Relaxed surfaces of SnSb3LaY3 (Pm-3m)

Miller indices refer to the conventional cell with roughly a = 6.3 Å. A slab's termination, or an adsorbate's site, needn't be the most stable one. Unless it was free, the lattice is the bulk crystal's, which may come from another functional.

A (100) slab (2 La, 6 Sb, 2 Sn and 6 Y atoms), relaxed in r2SCAN with the first 8 atoms held:
16
Lattice="6.3113 0 0 0 6.3113 0 0 0 25.1069" pbc="T T F"
Sn 0 0 10.976
Y 3.156 0 10.976
Y 0 3.156 10.976
Sb 3.156 3.156 10.976
Y 0 0 14.131
Sb 3.156 0 14.131
Sb 0 3.156 14.131
La 3.156 3.156 14.131
Sb 3.156 0 7.776
Sb 0 3.156 7.776
La 3.156 3.156 7.811
Y 0 0 7.975
Y 3.156 0 17.171
Y 0 3.156 17.171
Sn 0 0 17.313
Sb 3.156 3.156 17.497
